Relaxed structures: WC on Cd2SeTe(001)

The contact is strained to fit the semiconductor's face, in one or more orientations, and the learned potential PET-MAD chose the terminations. DFT then relaxed each cell, with the semiconductor's middle held.

A periodic cell with two interfaces (C25Cd18Se11Te11W29), relaxed in r2SCAN:
94
Lattice="4.5002 4.5008 0 -4.5002 4.5008 0 -1.3142 -2.5841 45.0132" pbc="T T T"
Cd -2.25 2.25 0
Cd 2.25 2.25 0
Te 0 2.25 1.693
Te 0 6.751 1.693
Cd 0 0 3.385
Cd 0 4.501 3.385
Se -2.25 4.501 4.854
Se 2.25 4.501 4.854
Cd -2.25 2.25 6.324
Cd 2.25 2.25 6.324
Te -0.008 2.248 8.026
Te 0.012 6.779 8.006
Cd 0.087 -0.01 9.742
Cd -0.028 4.521 9.685
Se -2.204 4.838 11.145
Se 2.24 4.434 11.262
Cd -2.114 2.43 11.936
Cd 2.247 3.865 13.934
Te 0.488 7.187 14.102
Te -0.308 1.848 14.364
Se -1.64 4.971 14.805
W 1.845 2.349 16.502
W -3.495 4.174 16.501
W 0.058 5.931 16.544
W -1.731 0.568 16.552
W -0.822 3.298 16.611
C 3.645 3.249 17.323
C 0.092 1.432 17.383
C -2.617 2.382 17.361
C 0.975 4.167 17.374
C -1.747 5.089 17.464
W -0.384 0.109 19.047
W 0.525 2.817 19.069
W -2.183 3.716 19.081
W 1.421 5.521 19.06
W -1.28 6.425 19.07
C 1.417 1.018 19.927
C -1.273 1.912 19.916
C -3.983 2.82 19.914
C 2.316 3.72 19.913
C -0.376 4.62 19.929
W -1.728 0.569 21.601
W 1.87 2.369 21.6
W -0.83 3.269 21.603
W -3.532 4.169 21.597
W 0.071 5.968 21.602
C 0.07 1.467 22.459
C -2.63 2.369 22.457
C 3.669 3.271 22.455
C 0.972 4.169 22.456
C -1.73 5.069 22.456
W -0.381 0.119 24.133
W -3.082 1.018 24.137
W 0.522 2.82 24.137
W -2.18 3.72 24.134
W -1.28 6.42 24.139
C 1.424 1.028 24.997
C -1.28 1.919 24.997
C -3.984 2.811 24.997
C 2.315 3.71 24.997
C -0.375 4.629 24.996
W -1.734 0.578 26.656
W 1.903 2.364 26.702
W -0.826 3.261 26.655
W -3.53 4.17 26.652
W 0.037 5.976 26.702
C -0.822 -1.145 27.52
C 0.97 4.17 27.513
C -1.737 4.984 27.52
C 0.11 1.472 27.576
C -2.671 2.368 27.576
W -0.511 0.167 29.123
W -2.049 3.673 29.122
W -3.011 0.888 29.189
W 0.45 2.952 29.19
Se 1.836 1.17 30.45
Se -4.405 2.665 30.448
Te -1.281 1.922 31.218
Cd 0.97 4.168 31.818
Cd -3.55 4.166 32.679
Te -1.486 -0.397 34.057
Te -1.116 4.233 34.055
Cd -1.312 1.921 35.684
Cd -1.313 6.416 35.833
Se -3.53 1.928 37.224
Se 0.907 1.906 37.225
Cd -3.564 4.167 38.689
Cd 0.936 4.167 38.689
Te -1.314 -0.334 40.382
Te -1.314 4.167 40.382
Cd -1.314 1.917 42.074
Cd -1.314 6.417 42.074
Se -3.564 1.917 43.543
Se 0.936 1.917 43.543

A periodic cell with two interfaces (C24Cd16Se9Te9W25), relaxed in r2SCAN:
83
Lattice="4.5002 4.5008 0 -4.5002 4.5008 0 -3.8143 0.2975 39.4294" pbc="T T T"
Cd -2.25 2.25 0
Cd 2.25 2.25 0
Te 0 2.25 1.693
Te 0 6.751 1.693
Cd -4.5 4.501 3.385
Cd 0 4.501 3.385
Se -2.25 4.501 4.854
Se 2.25 4.501 4.854
Cd -2.25 2.25 6.324
Cd -2.25 6.751 6.324
Te 0.011 2.22 7.997
Te -0.002 6.739 8.084
Cd -0.247 4.456 9.734
Cd -4.207 4.49 9.759
Se -2.246 4.224 11.542
Se -1.138 1.02 11.707
Te 1.313 3.111 11.915
Se -0.01 6.503 12.145
W -2.023 5.707 13.823
W -1.151 8.378 13.811
W -0.241 2.082 13.919
W -2.908 2.984 13.877
W 0.653 4.794 13.963
C -2.059 1.188 14.717
C -1.117 3.898 14.711
C -3.822 4.78 14.664
C -0.26 6.62 14.795
C -2.906 7.466 14.77
W 0.22 3.434 16.435
W -2.483 4.338 16.387
W -5.185 5.239 16.39
W 1.112 6.146 16.433
W -1.584 7.04 16.44
C -1.583 2.539 17.262
C -4.28 3.445 17.268
C 2.023 4.343 17.273
C -0.691 5.237 17.276
C -3.389 6.135 17.267
W -2.035 5.687 18.95
W -1.133 8.392 18.95
W -0.234 2.088 18.95
W -2.933 2.989 18.951
W 0.666 4.789 18.954
C -2.034 1.189 19.804
C -1.134 3.888 19.804
C -3.833 4.789 19.801
C -0.233 6.59 19.804
C -2.934 7.489 19.804
W -3.389 1.636 21.486
W 0.221 3.44 21.486
W -2.481 4.343 21.485
W -5.187 5.235 21.485
W -1.584 7.039 21.484
C -1.584 2.538 22.329
C 2.003 4.335 22.35
C -0.67 5.243 22.35
C -4.275 3.446 22.354
C -3.393 6.131 22.354
W -2.927 2.969 23.992
W -5.663 3.897 24
W -2.005 5.68 24
W -4.74 6.608 23.992
W 0.666 4.788 24.085
C -1.958 1.163 24.746
C -1.209 3.914 24.747
C -0.215 6.647 24.734
C -2.952 7.432 24.732
Cd -1.577 2.545 26.725
Cd -1.577 7.039 26.716
Te -3.815 2.572 28.462
Te -3.835 7.021 28.461
Cd 0.682 4.796 30.142
Cd -3.818 4.796 30.199
Se -6.079 4.795 31.642
Se -1.557 4.801 31.642
Cd -1.564 2.548 33.105
Cd -1.564 7.049 33.105
Te -3.814 2.548 34.798
Te -3.814 7.049 34.798
Cd -3.814 4.798 36.49
Cd 0.686 4.798 36.49
Se -6.064 4.798 37.959
Se -1.564 4.798 37.959
